Relaxed point defects in CaHfB2O6 (R-3)

Each is one defect in a periodic cell, named by the atoms that it adds and removes. Nearby atoms may have rearranged, and its site needn't be the most stable one. Unless it was free, the lattice is the bulk crystal's, which may come from another functional.

Ru in place of one Ca atom (B16Ca7Hf8O48Ru, charge -2), loosely relaxed in HSE06:
80
Lattice="-4.9243 -8.5291 0 -9.8485 0 0 -4.9243 -2.843 -10.7033" pbc="T T T"
Ca -7.568 -7.156 -10.695
Ca -12.275 -7.057 -10.683
O -8.648 -9.302 -9.523
B -17.213 -9.78 -9.38
O -16.194 -8.913 -9.384
B -12.214 -9.993 -9.251
O -11.501 -8.823 -9.258
O -14.251 -7.077 -9.316
B -14.888 -5.861 -9.262
O -6.399 -5.709 -9.251
Ru -4.447 -2.727 -9.265
O -12.13 -2.614 -9.312
O -13.59 -9.93 -9.236
O -9.404 -6.824 -9.15
B -9.929 -5.565 -9.178
O -11.291 -5.376 -9.232
O -14.08 -4.78 -9.181
O -9.077 -4.473 -9.221
O -6.65 -2.684 -9.195
Hf -14.665 -8.605 -8.018
Hf -9.852 -8.582 -8.012
Hf -7.349 -4.286 -8.032
Hf -12.505 -4.232 -7.931
B -4.806 -2.777 -7.095
O -15.341 -10.169 -6.866
O -8.12 -8.235 -6.887
O -5.77 -3.882 -6.859
O -13.047 -8.295 -6.813
O -15.781 -7.308 -6.84
O -10.923 -7.237 -6.8
B -12.285 -7.139 -6.801
B -7.299 -7.138 -6.849
O -12.917 -5.92 -6.797
O -7.833 -5.872 -6.775
O -10.705 -3.996 -6.84
O -8.512 -3.072 -6.786
B -9.879 -2.911 -6.839
O -10.295 -10.03 -6.65
O -13.372 -3.115 -6.464
Ca -9.815 -5.674 -5.367
Ca -4.953 -5.547 -5.371
Ca -7.309 -1.52 -5.354
Ca -2.504 -1.428 -5.323
O -11.205 -8.388 -3.954
O -13.972 -7.413 -3.988
O -11.753 -5.536 -3.969
O -9.319 -1.254 -3.95
B -14.787 -8.518 -3.937
B -9.843 -8.528 -3.898
O -6.306 -8.362 -3.925
O -9.024 -7.43 -3.944
O -6.877 -5.532 -3.903
B -12.303 -4.281 -3.889
B -7.411 -4.271 -3.863
O -8.765 -4.084 -3.903
O -11.499 -3.17 -3.913
O -3.821 -4.137 -3.797
O -6.559 -3.185 -3.841
O -4.362 -1.257 -3.815
Hf -12.346 -7.134 -2.729
Hf -7.378 -7.129 -2.646
Hf -9.883 -2.789 -2.648
Hf -4.911 -2.845 -2.624
O -12.788 -8.703 -1.579
O -13.407 -5.843 -1.551
O -10.676 -6.788 -1.514
O -5.782 -6.722 -1.55
O -8.508 -5.816 -1.463
B -9.876 -5.665 -1.491
B -4.92 -5.688 -1.486
O -10.444 -4.416 -1.472
O -8.21 -2.54 -1.46
O -11.021 -1.591 -1.549
B -7.392 -1.435 -1.474
O -7.996 -8.672 -1.416
O -5.417 -4.401 -1.358
O -3.335 -2.5 -1.351
O -6.025 -1.628 -1.388
B -2.501 -1.399 -1.427
Ca -9.917 -8.511 -0.018

Ru in place of one Ca atom (B16Ca7Hf8O48Ru, charge -3, atomic moments summing to 1 μB), loosely relaxed in HSE06:
80
Lattice="-4.9243 -8.5291 0 -9.8485 0 0 -4.9243 -2.843 -10.7033" pbc="T T T"
Ca -7.564 -7.16 -10.662
Ca -9.818 -2.877 -10.69
Ca -12.286 -7.098 -10.644
O -8.511 -9.422 -9.528
B -17.038 -9.782 -9.359
O -16.2 -8.722 -9.341
O -14.219 -7.045 -9.278
O -11.312 -5.429 -9.261
O -11.646 -2.533 -9.253
B -12.332 -9.981 -9.242
O -13.698 -9.833 -9.241
O -11.544 -8.862 -9.244
O -9.45 -6.93 -9.222
B -14.881 -5.847 -9.236
B -9.96 -5.659 -9.201
O -6.397 -5.707 -9.231
O -14.096 -4.757 -9.166
O -9.087 -4.586 -9.216
O -6.908 -2.721 -9.223
Ru -4.524 -2.692 -9.235
Hf -9.816 -8.721 -8.061
Hf -14.701 -8.547 -7.966
Hf -7.382 -4.298 -8.024
Hf -12.492 -4.104 -8.038
B -4.826 -2.777 -7.084
O -8.099 -8.266 -6.898
O -15.332 -10.107 -6.768
O -13.052 -8.25 -6.796
O -10.893 -7.279 -6.842
O -15.807 -7.233 -6.782
B -12.246 -7.113 -6.841
B -7.335 -7.131 -6.828
O -12.844 -5.882 -6.842
O -7.924 -5.889 -6.775
O -10.716 -3.936 -6.828
O -5.823 -3.874 -6.843
O -8.522 -3.034 -6.789
B -9.888 -2.861 -6.809
O -10.273 -10.034 -6.56
O -13.406 -3.188 -6.441
Ca -9.886 -5.675 -5.427
Ca -4.854 -5.488 -5.431
Ca -7.312 -1.492 -5.378
Ca -2.55 -1.458 -5.344
O -13.977 -7.418 -3.966
O -9.031 -7.415 -3.961
B -14.782 -8.531 -3.93
B -9.848 -8.513 -3.894
O -11.211 -8.375 -3.932
O -6.303 -8.395 -3.929
O -11.773 -5.54 -3.943
O -6.839 -5.524 -3.932
B -12.3 -4.276 -3.868
B -7.398 -4.274 -3.889
O -8.757 -4.108 -3.914
O -11.482 -3.178 -3.904
O -9.294 -1.259 -3.923
O -3.814 -4.112 -3.773
O -6.567 -3.171 -3.848
O -4.367 -1.24 -3.796
Hf -12.359 -7.142 -2.697
Hf -7.366 -7.119 -2.685
Hf -9.856 -2.81 -2.648
Hf -4.93 -2.834 -2.62
O -12.816 -8.709 -1.551
O -5.781 -6.719 -1.565
O -7.952 -8.676 -1.467
O -10.683 -6.804 -1.49
O -13.418 -5.825 -1.548
O -8.506 -5.844 -1.477
B -9.874 -5.689 -1.485
B -4.932 -5.676 -1.497
O -10.429 -4.434 -1.476
O -11.002 -1.628 -1.546
B -7.397 -1.434 -1.454
O -5.445 -4.396 -1.378
O -8.197 -2.553 -1.445
O -3.338 -2.492 -1.355
O -6.028 -1.605 -1.389
B -2.479 -1.411 -1.449

Ru in place of one Ca atom (B16Ca7Hf8O48Ru, charge -4), loosely relaxed in HSE06:
80
Lattice="-4.9243 -8.5291 0 -9.8485 0 0 -4.9243 -2.843 -10.7033" pbc="T T T"
Ca -12.396 -6.872 -10.677
Ca -9.803 -2.885 -10.642
Ru -13.748 -3.906 -10.311
B -14.823 -5.588 -9.495
O -6.43 -5.596 -9.487
B -12.26 -9.887 -9.258
O -13.625 -9.691 -9.326
O -16.333 -8.7 -9.307
O -14.234 -6.905 -9.305
B -17.096 -9.841 -9.177
O -11.436 -8.783 -9.244
O -9.208 -6.935 -9.21
O -8.976 -4.56 -9.204
O -6.85 -2.622 -9.186
O -8.598 -9.71 -9.105
B -9.768 -5.676 -9.145
O -11.122 -5.579 -9.077
O -11.527 -2.507 -9.11
O -14.405 -4.606 -8.542
Hf -12.407 -4.204 -8.177
Hf -14.704 -8.424 -8.087
Hf -7.18 -4.275 -8.122
Hf -9.784 -8.532 -8.031
O -8.466 -2.99 -6.931
B -9.823 -2.792 -6.904
O -15.231 -10.017 -6.823
O -10.367 -10.042 -6.751
O -13.062 -8.181 -6.823
O -8.125 -8.186 -6.767
O -10.868 -7.276 -6.752
O -15.815 -7.172 -6.828
B -12.229 -7.077 -6.78
B -7.346 -7.056 -6.813
O -7.911 -5.808 -6.828
O -10.691 -3.838 -6.845
O -12.749 -5.825 -6.715
O -13.444 -3.009 -6.694
B -4.945 -2.799 -6.694
O -5.862 -3.815 -6.55
Ca -14.697 -5.621 -5.378
Ca -9.954 -5.572 -5.438
Ca -12.246 -1.511 -5.393
Ca -7.437 -1.504 -5.43
O -8.749 -4.097 -4.08
B -14.848 -8.549 -3.964
O -6.359 -8.367 -3.996
O -6.863 -5.538 -3.961
B -7.391 -4.272 -3.99
O -11.472 -3.316 -4.008
O -6.539 -3.19 -3.977
O -9.396 -1.285 -4.039
O -11.272 -8.469 -3.862
B -9.894 -8.548 -3.895
O -14.01 -7.462 -3.924
O -9.131 -7.411 -3.937
B -12.349 -4.361 -3.86
O -4.378 -1.266 -3.877
O -11.868 -5.648 -3.847
O -3.855 -4.127 -3.806
Hf -7.429 -7.114 -2.713
Hf -9.829 -2.859 -2.725
Hf -12.418 -7.27 -2.598
Hf -5.037 -2.817 -2.611
O -8.055 -2.739 -1.851
O -11.045 -1.623 -1.767
O -5.846 -6.721 -1.59
O -10.472 -4.475 -1.56
B -2.513 -1.428 -1.566
O -7.988 -8.695 -1.501
O -8.562 -5.87 -1.519
B -9.924 -5.731 -1.514
B -4.974 -5.701 -1.467
O -3.349 -2.519 -1.458
O -12.987 -8.821 -1.442
O -10.737 -6.845 -1.434
O -13.464 -5.912 -1.447
O -5.451 -4.407 -1.378
O -6.028 -1.627 -1.292
B -7.483 -1.6 -1.153
Ca -2.527 -4.28 -0.086

Ru in place of one Ca atom (B16Ca7Hf8O48Ru, charge +4), loosely relaxed in HSE06:
80
Lattice="-4.9243 -8.5291 0 -9.8485 0 0 -4.9243 -2.843 -10.7033" pbc="T T T"
O -8.87 -10.075 -9.591
O -14.149 -4.335 -9.589
O -6.522 -2.633 -9.596
B -17.268 -10.078 -9.398
B -12.183 -9.91 -9.402
B -14.872 -5.593 -9.399
O -13.533 -9.881 -9.28
O -16.56 -8.925 -9.277
O -11.42 -8.802 -9.323
O -9.289 -6.946 -9.257
O -14.227 -6.782 -9.281
B -9.848 -5.684 -9.26
O -11.22 -5.539 -9.261
O -6.365 -5.487 -9.322
O -9.036 -4.568 -9.257
O -11.768 -2.766 -9.325
Hf -14.771 -8.529 -8.086
Hf -9.887 -8.455 -7.99
Hf -12.228 -4.267 -7.989
Hf -7.431 -4.337 -7.986
O -15.291 -10.094 -6.884
O -10.411 -10.118 -6.912
O -13.155 -8.197 -6.886
O -15.867 -7.298 -6.882
B -12.345 -7.096 -6.858
B -7.376 -7.146 -6.854
O -5.725 -3.959 -6.913
O -13.404 -2.979 -6.908
B -9.82 -2.817 -6.855
B -4.923 -2.843 -6.913
O -8.219 -8.226 -6.826
O -10.967 -7.263 -6.82
O -7.918 -5.867 -6.813
O -12.863 -5.826 -6.828
O -10.656 -3.926 -6.817
O -8.463 -3.006 -6.824
Ca -12.311 -9.95 -5.356
Ca -7.386 -9.948 -5.353
Ca -9.846 -5.686 -5.356
Ca -4.924 -5.685 -5.356
B -9.876 -8.554 -3.852
O -11.234 -8.366 -3.884
O -9.041 -7.445 -3.889
O -11.774 -5.5 -3.898
O -6.837 -5.544 -3.881
B -7.352 -4.274 -3.851
B -12.32 -4.223 -3.855
O -8.73 -4.105 -3.889
O -11.479 -3.14 -3.881
B -14.773 -8.527 -3.794
O -6.292 -8.39 -3.798
O -13.97 -7.411 -3.796
O -3.829 -4.075 -3.825
O -6.541 -3.174 -3.822
O -9.283 -1.251 -3.792
O -4.407 -1.278 -3.824
Hf -7.471 -7.107 -2.717
Hf -12.263 -7.028 -2.728
Hf -9.814 -2.914 -2.717
Hf -4.922 -2.842 -2.62
O -10.661 -6.802 -1.452
O -10.411 -4.426 -1.45
O -7.932 -8.604 -1.383
O -13.333 -5.889 -1.39
O -8.477 -5.832 -1.448
B -9.849 -5.686 -1.448
O -5.471 -4.592 -1.428
O -8.28 -2.568 -1.383
O -3.138 -2.444 -1.43
O -6.166 -1.49 -1.429
B -4.826 -5.78 -1.309
B -7.515 -1.462 -1.304
B -2.429 -1.291 -1.31
O -13.178 -8.738 -1.11
O -5.549 -7.038 -1.116
O -10.83 -1.293 -1.117
Ca -7.386 -4.265 -0.001
Ca -2.465 -4.264 -0.003
Ru -9.847 -0.002 0.001
Ca -4.925 0 -0.002

Mn in place of one Ca atom (B16Ca7Hf8MnO48, charge +1, atomic moments summing to 3.9 μB), loosely relaxed in r2SCAN:
80
Lattice="-4.9243 -8.5291 0 -9.8485 0 0 -4.9243 -2.843 -10.7033" pbc="T T T"
O -8.85 -10.003 -9.495
O -6.615 -2.705 -9.492
B -17.289 -10.07 -9.358
B -12.203 -9.986 -9.36
O -16.527 -8.926 -9.256
O -11.462 -8.84 -9.308
O -14.231 -6.995 -9.282
O -9.273 -6.98 -9.266
B -14.768 -5.717 -9.288
B -9.818 -5.71 -9.266
O -11.184 -5.555 -9.267
O -6.286 -5.576 -9.26
O -13.959 -4.595 -9.329
O -8.989 -4.604 -9.293
O -11.753 -2.762 -9.293
O -13.577 -9.926 -9.246
Hf -14.773 -8.596 -8.065
Hf -9.847 -8.555 -8.061
Hf -12.311 -4.312 -8.051
Hf -7.354 -4.3 -8.06
O -10.395 -10.138 -6.859
B -7.367 -7.143 -6.855
B -4.903 -2.865 -6.852
O -15.297 -10.155 -6.823
O -13.14 -8.253 -6.843
O -8.211 -8.236 -6.842
O -15.852 -7.325 -6.838
O -10.938 -7.324 -6.849
B -12.313 -7.154 -6.845
O -12.846 -5.884 -6.811
O -7.893 -5.862 -6.848
O -10.652 -3.993 -6.832
O -5.716 -3.977 -6.846
O -13.383 -3.008 -6.836
O -8.451 -3.047 -6.827
B -9.825 -2.891 -6.834
Ca -12.31 -9.949 -5.35
Ca -7.386 -9.949 -5.351
Ca -9.849 -5.687 -5.352
Ca -4.924 -5.686 -5.353
B -14.794 -8.505 -3.855
B -9.871 -8.48 -3.872
O -6.315 -8.362 -3.871
O -11.245 -8.323 -3.879
O -13.982 -7.393 -3.861
O -9.045 -7.377 -3.874
O -11.804 -5.507 -3.856
O -6.852 -5.487 -3.893
B -7.383 -4.217 -3.86
O -8.758 -4.047 -3.856
O -3.846 -4.044 -3.867
O -11.486 -3.135 -3.864
O -6.556 -3.117 -3.861
O -4.4 -1.216 -3.884
B -12.331 -4.227 -3.85
O -9.303 -1.232 -3.848
Hf -12.344 -7.074 -2.651
Hf -7.387 -7.063 -2.659
Hf -9.851 -2.811 -2.646
Hf -4.924 -2.769 -2.641
O -3.17 -2.445 -1.455
O -6.122 -1.445 -1.464
O -7.944 -8.609 -1.417
O -10.708 -6.767 -1.416
O -5.739 -6.777 -1.379
O -13.411 -5.796 -1.45
O -8.512 -5.816 -1.442
B -9.879 -5.661 -1.443
B -4.929 -5.655 -1.421
O -10.424 -4.391 -1.444
O -5.466 -4.377 -1.429
O -8.236 -2.53 -1.403
B -2.409 -1.3 -1.352
B -7.495 -1.383 -1.349
O -13.082 -8.663 -1.217
O -10.847 -1.368 -1.215
Ca -7.388 -4.262 -0.002
Ca -2.463 -4.263 -0.004
Mn -9.848 -0.003 -0.003
Ca -4.924 -0.002 -0.007

Mn in place of one Ca atom (B16Ca7Hf8MnO48, charge -1), relaxed in r2SCAN:
80
Lattice="-4.9243 -8.5291 0 -9.8485 0 0 -4.9243 -2.843 -10.7033" pbc="T T T"
Ca -12.305 -7.107 -10.695
Ca -7.388 -7.103 -10.695
Ca -9.85 -2.847 -10.696
Mn -4.923 -2.842 -10.698
B -17.252 -9.97 -9.281
B -12.285 -9.954 -9.281
O -13.666 -9.811 -9.261
O -8.773 -9.837 -9.309
O -16.438 -8.845 -9.258
O -9.306 -6.952 -9.256
O -14.216 -6.93 -9.259
B -14.782 -5.661 -9.281
O -11.216 -5.523 -9.258
O -9.023 -4.582 -9.257
O -13.982 -4.542 -9.309
O -6.791 -2.678 -9.308
O -11.514 -8.814 -9.245
B -9.848 -5.685 -9.241
O -6.306 -5.563 -9.247
O -11.727 -2.679 -9.247
Hf -9.838 -8.57 -8.068
Hf -12.35 -4.252 -8.069
Hf -7.355 -4.235 -8.069
Hf -14.772 -8.529 -8.043
O -15.31 -10.105 -6.802
O -10.41 -10.115 -6.798
O -13.138 -8.206 -6.802
O -8.212 -8.21 -6.81
O -15.867 -7.274 -6.802
O -10.936 -7.28 -6.811
B -12.301 -7.107 -6.82
B -7.39 -7.1 -6.82
O -12.849 -5.839 -6.811
O -7.923 -5.832 -6.812
O -5.729 -3.96 -6.799
O -10.682 -3.947 -6.814
O -13.401 -2.983 -6.799
O -8.479 -3.007 -6.811
B -9.851 -2.851 -6.821
B -4.923 -2.843 -6.815
Ca -9.848 -5.686 -5.338
Ca -4.924 -5.688 -5.34
Ca -7.387 -1.42 -5.341
Ca -2.46 -1.42 -5.34
B -14.773 -8.528 -3.866
B -9.843 -8.52 -3.863
O -11.215 -8.366 -3.871
O -6.294 -8.384 -3.883
O -13.964 -7.414 -3.882
O -9.014 -7.422 -3.869
O -11.772 -5.541 -3.87
O -6.844 -5.53 -3.87
B -12.306 -4.273 -3.864
B -7.396 -4.263 -3.864
O -8.76 -4.093 -3.871
O -3.83 -4.101 -3.884
O -11.487 -3.162 -3.871
O -6.561 -3.161 -3.884
O -9.29 -1.258 -3.883
O -4.382 -1.266 -3.883
Hf -12.34 -7.137 -2.61
Hf -7.345 -7.118 -2.611
Hf -9.859 -2.803 -2.611
Hf -4.923 -2.843 -2.645
O -12.902 -8.697 -1.378
O -7.971 -8.691 -1.434
O -10.668 -6.792 -1.426
O -5.713 -6.826 -1.376
O -13.387 -5.806 -1.434
O -8.479 -5.845 -1.425
B -9.847 -5.687 -1.441
B -4.912 -5.708 -1.403
O -10.394 -4.422 -1.427
O -5.477 -4.44 -1.426
O -8.181 -2.561 -1.436
O -3.261 -2.524 -1.427
O -6.03 -1.565 -1.425
O -10.926 -1.535 -1.376
B -7.41 -1.421 -1.403
B -2.447 -1.401 -1.403

Mn in place of one Ca atom (B16Ca7Hf8MnO48, charge -2, atomic moments summing to 4.7 μB), loosely relaxed in r2SCAN:
80
Lattice="-4.9243 -8.5291 0 -9.8485 0 0 -4.9243 -2.843 -10.7033" pbc="T T T"
Ca -7.465 -7.19 -10.653
Ca -12.312 -7.15 -10.673
Ca -9.836 -2.869 -10.691
Mn -4.901 -2.7 -9.658
O -8.583 -9.555 -9.602
B -17.128 -9.894 -9.373
O -6.991 -2.76 -9.391
B -12.359 -9.987 -9.294
O -13.71 -9.775 -9.264
O -11.489 -8.926 -9.251
O -16.249 -8.842 -9.296
O -13.962 -4.592 -9.254
O -11.77 -2.67 -9.26
O -9.331 -6.986 -9.211
O -14.198 -6.945 -9.226
B -14.785 -5.702 -9.248
B -9.892 -5.744 -9.214
O -11.263 -5.573 -9.242
O -6.306 -5.569 -9.243
O -9.097 -4.607 -9.229
Hf -9.817 -8.739 -7.999
Hf -14.73 -8.518 -7.968
Hf -12.299 -4.256 -7.99
Hf -7.423 -4.292 -8.019
B -4.91 -2.571 -7.176
O -5.825 -3.743 -6.958
O -8.093 -8.248 -6.895
O -15.357 -10.098 -6.768
O -13.062 -8.259 -6.802
O -10.893 -7.27 -6.827
O -15.803 -7.196 -6.79
B -12.249 -7.136 -6.81
B -7.334 -7.113 -6.822
O -12.834 -5.876 -6.79
O -7.918 -5.861 -6.762
O -10.66 -3.954 -6.775
O -13.373 -3.044 -6.818
O -8.503 -2.969 -6.811
B -9.869 -2.825 -6.786
O -10.213 -9.937 -6.372
Ca -4.932 -5.478 -5.431
Ca -2.625 -1.47 -5.356
Ca -9.862 -5.714 -5.346
Ca -7.331 -1.476 -5.329
O -13.993 -7.403 -3.974
B -14.788 -8.531 -3.939
B -9.852 -8.52 -3.857
O -11.218 -8.37 -3.904
O -6.315 -8.416 -3.943
O -9.023 -7.424 -3.931
O -11.771 -5.533 -3.916
O -6.84 -5.545 -3.914
B -12.299 -4.265 -3.884
B -7.398 -4.287 -3.874
O -8.76 -4.114 -3.903
O -3.82 -4.075 -3.87
O -11.48 -3.16 -3.908
O -6.558 -3.189 -3.854
O -9.283 -1.256 -3.909
O -4.367 -1.242 -3.736
Hf -7.347 -7.153 -2.665
Hf -12.38 -7.148 -2.684
Hf -9.856 -2.805 -2.638
Hf -4.93 -2.849 -2.597
O -13.421 -5.797 -1.553
O -12.844 -8.706 -1.493
O -7.964 -8.704 -1.456
O -10.7 -6.809 -1.467
O -5.762 -6.779 -1.481
O -8.504 -5.873 -1.463
B -9.874 -5.704 -1.471
B -4.94 -5.696 -1.465
O -10.978 -1.615 -1.477
O -10.412 -4.436 -1.446
O -5.488 -4.426 -1.382
O -8.202 -2.562 -1.431
O -3.309 -2.541 -1.35
O -6.032 -1.607 -1.372
B -7.406 -1.435 -1.423
B -2.473 -1.434 -1.42

Mn in place of one Ca atom (B16Ca7Hf8MnO48, atomic moments summing to 4.8 μB), relaxed in r2SCAN:
80
Lattice="-4.9243 -8.5291 0 -9.8485 0 0 -4.9243 -2.843 -10.7033" pbc="T T T"
B -17.258 -9.967 -9.286
B -12.288 -9.957 -9.287
O -13.662 -9.815 -9.263
O -8.789 -9.843 -9.334
O -16.449 -8.846 -9.257
O -11.497 -8.832 -9.264
O -9.305 -6.952 -9.27
O -14.216 -6.919 -9.259
B -14.781 -5.657 -9.286
B -9.85 -5.686 -9.258
O -11.219 -5.525 -9.269
O -6.302 -5.536 -9.265
O -9.026 -4.581 -9.269
O -13.984 -4.525 -9.333
O -11.753 -2.685 -9.265
O -6.782 -2.686 -9.334
Hf -9.847 -8.541 -8.056
Hf -12.325 -4.261 -8.056
Hf -7.379 -4.253 -8.056
Hf -14.774 -8.527 -8.048
O -15.318 -10.103 -6.812
O -10.405 -10.111 -6.819
O -13.138 -8.211 -6.81
O -8.212 -8.212 -6.818
O -15.868 -7.268 -6.81
O -10.942 -7.273 -6.821
B -12.311 -7.108 -6.827
B -7.388 -7.104 -6.826
O -12.857 -5.84 -6.82
O -7.931 -5.837 -6.821
O -5.74 -3.954 -6.819
O -10.678 -3.945 -6.823
O -13.405 -2.992 -6.818
O -8.481 -3.003 -6.82
B -9.852 -2.842 -6.828
B -4.925 -2.843 -6.826
Ca -12.31 -9.949 -5.354
Ca -9.849 -5.685 -5.354
Ca -4.924 -5.685 -5.353
Ca -2.462 -1.422 -5.353
B -14.772 -8.528 -3.881
B -9.845 -8.529 -3.877
O -11.216 -8.368 -3.885
O -6.292 -8.378 -3.889
O -13.958 -7.416 -3.888
O -9.018 -7.426 -3.882
O -11.766 -5.533 -3.884
O -6.841 -5.531 -3.885
B -12.309 -4.266 -3.88
B -7.386 -4.262 -3.878
O -8.754 -4.097 -3.884
O -3.829 -4.101 -3.896
O -11.485 -3.159 -3.888
O -6.559 -3.16 -3.894
O -9.293 -1.26 -3.888
O -4.38 -1.268 -3.893
Hf -12.318 -7.116 -2.652
Hf -7.372 -7.11 -2.651
Hf -9.852 -2.83 -2.652
Hf -4.922 -2.844 -2.659
B -9.847 -5.685 -1.451
O -5.482 -4.451 -1.451
O -3.249 -2.524 -1.453
O -12.915 -8.685 -1.377
O -7.945 -8.685 -1.446
O -10.671 -6.79 -1.44
O -5.714 -6.846 -1.377
O -13.395 -5.835 -1.445
O -8.479 -5.847 -1.44
B -4.916 -5.713 -1.424
O -10.392 -4.419 -1.439
O -8.201 -2.539 -1.446
O -6.035 -1.557 -1.448
O -10.909 -1.527 -1.376
B -7.41 -1.414 -1.423
B -2.44 -1.403 -1.424
Mn -14.772 -8.528 -0.004
Ca -9.848 -8.529 -0.003
Ca -7.386 -4.264 -0.003
Ca -2.463 -4.264 -0.004

Mn in place of one Ca atom (B16Ca7Hf8MnO48, charge +2, atomic moments summing to 2.9 μB), loosely relaxed in r2SCAN:
80
Lattice="-4.9243 -8.5291 0 -9.8485 0 0 -4.9243 -2.843 -10.7033" pbc="T T T"
O -8.861 -10.003 -9.534
O -14.083 -4.381 -9.534
O -6.601 -2.673 -9.533
B -17.29 -10.048 -9.383
B -12.195 -9.949 -9.382
B -14.832 -5.587 -9.382
O -13.568 -9.879 -9.268
O -16.543 -8.893 -9.269
O -11.453 -8.808 -9.307
O -9.298 -6.952 -9.277
O -14.206 -6.811 -9.267
B -9.849 -5.685 -9.269
O -11.222 -5.53 -9.278
O -6.341 -5.511 -9.307
O -9.027 -4.575 -9.277
O -11.751 -2.732 -9.307
Hf -14.772 -8.53 -8.086
Hf -9.859 -8.521 -8.051
Hf -7.39 -4.276 -8.05
Hf -12.295 -4.258 -8.049
O -15.303 -10.091 -6.862
O -10.415 -10.117 -6.869
O -13.153 -8.204 -6.862
O -15.862 -7.286 -6.862
O -10.947 -7.284 -6.851
B -12.322 -7.107 -6.86
B -7.378 -7.118 -6.86
O -7.915 -5.838 -6.851
O -5.726 -3.963 -6.87
O -10.682 -3.935 -6.851
O -13.402 -2.979 -6.868
B -9.844 -2.83 -6.861
B -4.924 -2.843 -6.872
O -8.219 -8.21 -6.831
O -12.849 -5.833 -6.83
O -8.477 -3.012 -6.831
Ca -12.31 -9.95 -5.355
Ca -9.849 -5.685 -5.352
Ca -4.924 -5.683 -5.354
Ca -2.463 -1.422 -5.354
O -11.22 -8.359 -3.877
O -9.015 -7.436 -3.856
O -11.783 -5.532 -3.856
O -6.849 -5.538 -3.877
O -8.75 -4.087 -3.857
O -11.479 -3.16 -3.876
B -14.774 -8.528 -3.836
B -9.854 -8.541 -3.846
O -6.296 -8.391 -3.839
O -13.971 -7.408 -3.837
B -12.319 -4.252 -3.847
B -7.375 -4.264 -3.847
O -3.836 -4.083 -3.845
O -6.544 -3.167 -3.844
O -9.282 -1.254 -3.838
O -4.395 -1.279 -3.846
Hf -12.304 -7.094 -2.657
Hf -7.404 -7.112 -2.658
Hf -9.841 -2.851 -2.657
Hf -4.924 -2.841 -2.624
O -7.946 -8.638 -1.402
O -10.669 -6.796 -1.431
O -13.356 -5.86 -1.402
O -8.475 -5.841 -1.43
B -9.848 -5.685 -1.439
O -5.492 -4.559 -1.441
O -10.399 -4.418 -1.431
O -8.243 -2.562 -1.402
O -3.154 -2.476 -1.44
O -6.129 -1.493 -1.441
B -4.866 -5.784 -1.326
B -7.502 -1.421 -1.327
B -2.407 -1.322 -1.326
O -13.096 -8.698 -1.176
O -5.614 -6.991 -1.175
O -10.836 -1.366 -1.175
Ca -9.849 -8.527 -0.003
Mn -4.924 -8.528 -0.002
Ca -12.309 -4.264 -0.003
Ca -7.387 -4.265 -0.002

Mn in place of one Ca atom (B16Ca7Hf8MnO48, charge +2, atomic moments summing to 2.9 μB), loosely relaxed in HSE06:
80
Lattice="-4.9243 -8.5291 0 -9.8485 0 0 -4.9243 -2.843 -10.7033" pbc="T T T"
O -8.857 -10.006 -9.54
O -14.087 -4.381 -9.54
O -6.602 -2.667 -9.539
B -17.291 -10.052 -9.385
B -12.193 -9.947 -9.384
B -14.835 -5.583 -9.384
O -13.563 -9.872 -9.271
O -16.542 -8.903 -9.273
O -11.454 -8.808 -9.307
O -9.303 -6.949 -9.269
O -14.217 -6.808 -9.27
B -9.849 -5.684 -9.258
O -11.218 -5.526 -9.269
O -6.342 -5.513 -9.308
O -9.027 -4.578 -9.269
O -11.751 -2.733 -9.308
Hf -14.774 -8.529 -8.089
Hf -9.863 -8.518 -8.049
Hf -12.292 -4.256 -8.049
Hf -7.39 -4.282 -8.047
O -15.292 -10.092 -6.871
O -10.407 -10.116 -6.87
O -13.155 -8.2 -6.869
O -15.866 -7.294 -6.87
O -10.954 -7.29 -6.852
B -12.325 -7.107 -6.869
B -7.379 -7.122 -6.87
O -7.904 -5.842 -6.854
O -5.729 -3.955 -6.871
O -10.683 -3.925 -6.855
O -13.405 -2.984 -6.87
B -9.839 -2.829 -6.871
B -4.923 -2.842 -6.879
O -8.22 -8.21 -6.839
O -12.846 -5.834 -6.837
O -8.476 -3.013 -6.839
Ca -7.385 -9.948 -5.355
Ca -9.847 -5.685 -5.355
Ca -4.926 -5.687 -5.355
Ca -7.388 -1.421 -5.353
O -11.22 -8.358 -3.869
O -9.014 -7.445 -3.853
O -11.793 -5.529 -3.854
O -6.851 -5.537 -3.87
O -8.743 -4.081 -3.854
O -11.479 -3.161 -3.869
B -14.775 -8.528 -3.828
B -9.858 -8.542 -3.837
O -6.293 -8.386 -3.837
O -13.969 -7.415 -3.836
B -7.372 -4.264 -3.839
B -12.319 -4.249 -3.839
O -3.832 -4.077 -3.839
O -6.542 -3.171 -3.838
O -9.29 -1.254 -3.837
O -4.404 -1.279 -3.837
Hf -12.309 -7.091 -2.661
Hf -7.403 -7.115 -2.662
Hf -9.833 -2.85 -2.66
Hf -4.925 -2.841 -2.619
B -9.848 -5.686 -1.451
O -7.946 -8.637 -1.4
O -10.67 -6.792 -1.44
O -13.355 -5.857 -1.4
O -8.479 -5.845 -1.44
O -5.48 -4.562 -1.437
O -10.393 -4.421 -1.44
O -8.242 -2.563 -1.4
O -3.155 -2.468 -1.436
O -6.134 -1.499 -1.436
B -4.862 -5.787 -1.323
B -7.503 -1.425 -1.323
B -2.407 -1.318 -1.324
O -13.095 -8.705 -1.168
O -5.61 -6.989 -1.167
O -10.841 -1.365 -1.168
Ca -9.849 -8.528 -0.001
Ca -7.386 -4.264 0.001
Ca -2.462 -4.263 0
Mn 0 0 -0.002
